Relaxed point defects in CuHg2InSe4 (Cm)

Each is one defect in a periodic cell, named by the atoms that it adds and removes. Nearby atoms may have rearranged, and its site needn't be the most stable one. Unless it was free, the lattice is the bulk crystal's, which may come from another functional.

One interstitial H atom (Cu6HHg12In6Se24, charge +1), loosely relaxed in HSE06:
49
Lattice="4.4582 -6.2945 6.46 4.4582 6.2945 6.46 -11.2025 -6.2945 6.376" pbc="T T T"
In -1.694 -2.116 3.028
Se -1.586 -4.205 4.641
Se -1.622 -0.007 4.632
Se -5.407 -4.117 5.232
Se 2.39 2.032 5.311
Se 2.344 -2.102 5.378
Hg 0.857 -4.257 5.689
Hg 0.782 -0.016 5.728
Cu -3.303 -4.208 6.461
Cu -3.346 -0.003 6.45
Se -3.128 -6.301 7.649
Se 4.574 -4.196 7.646
Se -3.164 -2.097 7.65
Se 4.681 -0.01 7.71
Se 4.609 4.184 7.665
Se -7.218 -6.423 8.28
Se 0.456 -4.189 8.338
Se 0.49 0.012 8.378
Hg -1.023 -2.095 9.144
Hg -1.036 2.12 9.104
Hg -1.004 -6.284 9.168
Hg -9.183 -3.926 9.215
Hg -9.123 -8.504 9.251
In -5.023 -2.117 9.424
In -4.905 -6.277 9.496
In 2.743 -4.199 9.489
In 2.817 -0.014 9.493
Se -5.005 0.004 11.034
Se -4.967 -8.398 11.064
Se -4.949 -4.183 11.076
Se 2.879 -2.115 11.107
Se -1.016 -6.255 11.739
Se -1.025 -2.018 11.727
Se 6.836 -0.03 11.711
Hg -2.518 0.148 11.847
Hg -2.523 -8.353 12.07
Hg -2.486 -4.137 12.12
Hg 5.339 -2.126 12.162
Cu -6.695 -8.363 12.845
Cu -6.733 -0.017 12.838
Cu -6.675 -4.231 12.865
Cu 1.114 -2.093 12.886
Se 1.269 -4.19 14.103
H -2.353 -1.443 14.252
Se -2.885 -8.488 14.745
Se -2.93 -4.137 14.779
Se 4.933 -2.085 14.793
Hg -4.307 -6.325 15.496
In -0.6 -4.186 15.877

One interstitial H atom (Cu6HHg12In6Se24, atomic moments summing to 0.6 μB), loosely relaxed in HSE06:
49
Lattice="4.4582 -6.2945 6.46 4.4582 6.2945 6.46 -11.2025 -6.2945 6.376" pbc="T T T"
In -1.674 -2.113 3.05
Se -1.58 -4.204 4.649
Se -1.619 -0.006 4.643
Se -5.421 -4.111 5.218
Se 2.384 2.028 5.303
Se 2.336 -2.097 5.362
Hg 0.848 -4.256 5.708
Hg 0.768 -0.017 5.755
Cu -3.313 -4.2 6.438
Cu -3.358 0 6.429
Se -3.126 -6.299 7.602
Se 4.577 -4.196 7.615
Se -3.173 -2.094 7.619
Se 4.598 4.186 7.634
Se 4.682 -0.01 7.686
Se -7.203 -6.434 8.284
Se 0.466 -4.189 8.351
Se 0.503 0.014 8.396
Hg -1.025 -6.286 9.147
Hg -1.038 -2.092 9.121
Hg -1.056 2.115 9.086
Hg -9.146 -8.495 9.231
Hg -9.201 -3.933 9.207
In -4.852 -6.274 9.526
In 2.767 -4.197 9.51
In -4.995 -2.105 9.457
In 2.847 -0.01 9.514
Se -4.991 0.006 11.049
Se -4.964 -8.405 11.069
Se -4.952 -4.169 11.079
Se 2.885 -2.107 11.116
Se -1.034 -6.249 11.725
Se -1.032 -2.018 11.704
Se 6.826 -0.03 11.695
Hg -2.521 0.154 11.902
Hg -2.541 -8.347 12.098
Hg -2.513 -4.13 12.139
Hg 5.329 -2.125 12.182
Cu -6.699 -8.363 12.825
Cu -6.674 -4.23 12.848
Cu -6.736 -0.013 12.818
Cu 1.105 -2.094 12.863
Se 1.26 -4.19 14.072
H -2.328 -1.493 14.308
Se -2.873 -8.506 14.763
Se -2.923 -4.138 14.797
Se 4.94 -2.087 14.809
Hg -4.301 -6.335 15.474
In -0.574 -4.191 15.908

One interstitial H atom (Cu6HHg12In6Se24, charge -1), relaxed in HSE06:
49
Lattice="4.4582 -6.2945 6.46 4.4582 6.2945 6.46 -11.2025 -6.2945 6.376" pbc="T T T"
In -1.693 -2.095 3.017
Se -1.596 -4.201 4.615
Se -1.599 0.014 4.625
Se 2.372 2.102 5.237
Se -5.505 -4.194 5.299
Se 2.331 -2.102 5.327
Hg 0.856 0.031 5.679
Hg 0.816 -4.192 5.75
Cu -3.308 -4.212 6.424
Cu -3.333 0.028 6.425
Cu 4.43 2.088 6.57
Se -3.102 -6.33 7.601
Se 4.666 -4.203 7.641
Se -3.106 -2.082 7.594
Se 4.622 -0.039 7.703
Se 4.616 4.219 7.701
Se -7.435 -6.381 8.295
H -5.275 -4.218 8.308
Se 0.459 0.025 8.346
Se 0.468 -4.19 8.4
Hg -8.791 -4.193 9
Hg -8.917 -8.462 9.129
Hg -1.054 -6.3 9.184
In -5.075 -5.913 9.242
In -5.076 -2.498 9.242
Hg -1.062 -2.072 9.18
Hg -1.077 2.107 9.192
In 2.825 -4.203 9.434
In 2.766 -0.015 9.475
Se -5.001 -8.274 10.923
Se -5 -0.13 10.926
Se 2.858 -2.121 11.084
Se -4.942 -4.203 11.292
Se -1.019 -6.344 11.748
Se -1.014 -2.041 11.745
Se 6.788 0.009 11.792
Hg -2.655 -8.423 12.084
Hg -2.434 -4.19 12.129
Hg 5.31 -2.123 12.139
Hg -2.654 0.036 12.083
Cu -6.664 -8.409 12.759
Cu -6.664 0 12.759
Cu 1.127 -2.145 12.887
Se 1.255 -4.205 14.144
Se -2.973 -8.303 14.758
Se -2.889 -4.194 14.798
Se 4.917 -2.112 14.807
Hg -4.457 -6.216 15.595
In -0.59 -4.205 15.985
